Relaxed surfaces of TiGe2 (Fddd)

Miller indices refer to the conventional cell with roughly a = 5.0 Å, b = 8.6 Å, c = 8.8 Å. A slab's termination, or an adsorbate's site, needn't be the most stable one. Unless it was free, the lattice is the bulk crystal's, which may come from another functional.

A (111) slab (12 Ge and 6 Ti atoms), relaxed in RPBE:
18
Lattice="5.0653 0 0 -1.293 4.9591 0 0 0 26.2173" pbc="T T F"
Ge 0.129 1.614 7.58
Ge 2.405 4.416 8.195
Ti 2.587 1.876 8.721
Ti 0.007 3.99 9.609
Ge 0.014 1.314 10.077
Ge 2.57 3.395 10.877
Ge 2.555 0.707 11.292
Ge 0.023 2.697 12.306
Ti 0.059 0.036 12.594
Ti 2.634 2.014 13.623
Ge 1.377 4.312 13.911
Ge 0.138 1.343 14.925
Ge 3.895 3.615 15.34
Ge 2.679 0.736 16.14
Ti 1.393 3.019 16.608
Ti 0.105 0.174 17.496
Ge 4.06 2.593 18.022
Ge 2.563 0.436 18.637

A (111) slab with O added as an adsorbate (24 Ge, 1 O and 12 Ti atoms), relaxed in RPBE with the first 18 atoms held:
37
Lattice="3.7723 4.9591 0 -6.3582 4.9591 0 0 0 26.2173" pbc="T T F"
Ge 0.129 1.614 6.33
Ge -1.164 6.573 6.33
Ge -2.661 4.416 6.945
Ge 2.405 4.416 6.945
Ti -3.771 6.835 7.471
Ti 1.294 6.835 7.471
Ti -5.058 3.99 8.359
Ti 0.007 3.99 8.359
Ge 0.014 1.314 8.827
Ge -1.279 6.273 8.827
Ge -2.496 3.395 9.627
Ge 2.57 3.395 9.627
Ge -3.803 5.666 10.042
Ge 1.262 5.666 10.042
Ge 0.023 2.697 11.056
Ge -1.27 7.656 11.056
Ti -6.3 4.996 11.344
Ti -1.234 4.996 11.344
Ti -3.74 6.994 12.326
Ti -2.478 2.025 12.369
Ge 1.382 4.341 12.641
Ge -3.716 4.373 12.74
Ge 0.188 1.349 13.669
Ge -1.198 6.265 13.678
Ge -1.179 3.61 14.042
Ge -2.436 8.573 14.006
Ge 1.384 5.703 14.909
Ge -3.681 5.736 15.091
Ti -3.647 3.015 15.2
Ti 1.447 3.128 15.474
Ti -1.296 5.062 16.235
Ti -2.621 9.855 16.257
Ge -0.961 2.501 16.785
O 2.634 3.561 16.9
Ge -1.446 7.434 17.41
Ge -3.978 4.756 17.507
Ge 0.827 6.039 17.495

A (111) slab with O added as an adsorbate (24 Ge, 1 O and 12 Ti atoms), relaxed in RPBE with the first 18 atoms held:
37
Lattice="3.7723 4.9591 0 -6.3582 4.9591 0 0 0 26.2173" pbc="T T F"
Ge 0.129 1.614 6.33
Ge -1.164 6.573 6.33
Ge -2.661 4.416 6.945
Ge 2.405 4.416 6.945
Ti -3.771 6.835 7.471
Ti 1.294 6.835 7.471
Ti -5.058 3.99 8.359
Ti 0.007 3.99 8.359
Ge 0.014 1.314 8.827
Ge -1.279 6.273 8.827
Ge -2.496 3.395 9.627
Ge 2.57 3.395 9.627
Ge -3.803 5.666 10.042
Ge 1.262 5.666 10.042
Ge 0.023 2.697 11.056
Ge -1.27 7.656 11.056
Ti -6.3 4.996 11.344
Ti -1.234 4.996 11.344
Ti -3.725 6.992 12.322
Ti -2.448 2.019 12.373
Ge 1.38 4.336 12.654
Ge -3.711 4.361 12.729
Ge 0.185 1.345 13.633
Ge -1.163 6.27 13.649
Ge -1.227 3.58 14.135
Ge -2.439 8.568 14.078
Ge 1.398 5.66 14.924
Ge -3.647 5.696 15.079
Ti -3.706 3.002 15.314
Ti 1.35 2.968 15.4
Ti -1.231 5.185 16.2
Ti 0.087 0.401 16.292
Ge -2.356 7.576 16.736
O 0.46 2.165 16.783
Ge 1.077 5.802 17.427
Ge -2.101 3.271 17.708
Ge -4.275 4.453 17.687

A (111) slab (24 Ge and 12 Ti atoms), relaxed in RPBE with the first 18 atoms held:
36
Lattice="3.7723 4.9591 0 -6.3582 4.9591 0 0 0 26.2173" pbc="T T F"
Ge 0.129 1.614 6.33
Ge -1.164 6.573 6.33
Ge -2.661 4.416 6.945
Ge 2.405 4.416 6.945
Ti -3.771 6.835 7.471
Ti 1.294 6.835 7.471
Ti -5.058 3.99 8.359
Ti 0.007 3.99 8.359
Ge 0.014 1.314 8.827
Ge -1.279 6.273 8.827
Ge -2.496 3.395 9.627
Ge 2.57 3.395 9.627
Ge -3.803 5.666 10.042
Ge 1.262 5.666 10.042
Ge 0.023 2.697 11.056
Ge -1.27 7.656 11.056
Ti -6.3 4.996 11.344
Ti -1.234 4.996 11.344
Ti -2.435 2.016 12.373
Ti -3.728 6.975 12.376
Ge -3.691 4.314 12.66
Ge 1.376 4.315 12.659
Ge 0.132 1.349 13.676
Ge -1.161 6.307 13.675
Ge -1.178 3.62 14.09
Ge -2.471 8.576 14.095
Ge -3.694 5.697 14.892
Ge 1.373 5.698 14.891
Ti -3.679 3.021 15.362
Ti 1.384 3.025 15.36
Ti 0.094 0.181 16.249
Ti -1.198 5.141 16.247
Ge -1.017 2.599 16.77
Ge -2.302 7.561 16.777
Ge -3.807 5.41 17.392
Ge 1.252 5.407 17.39
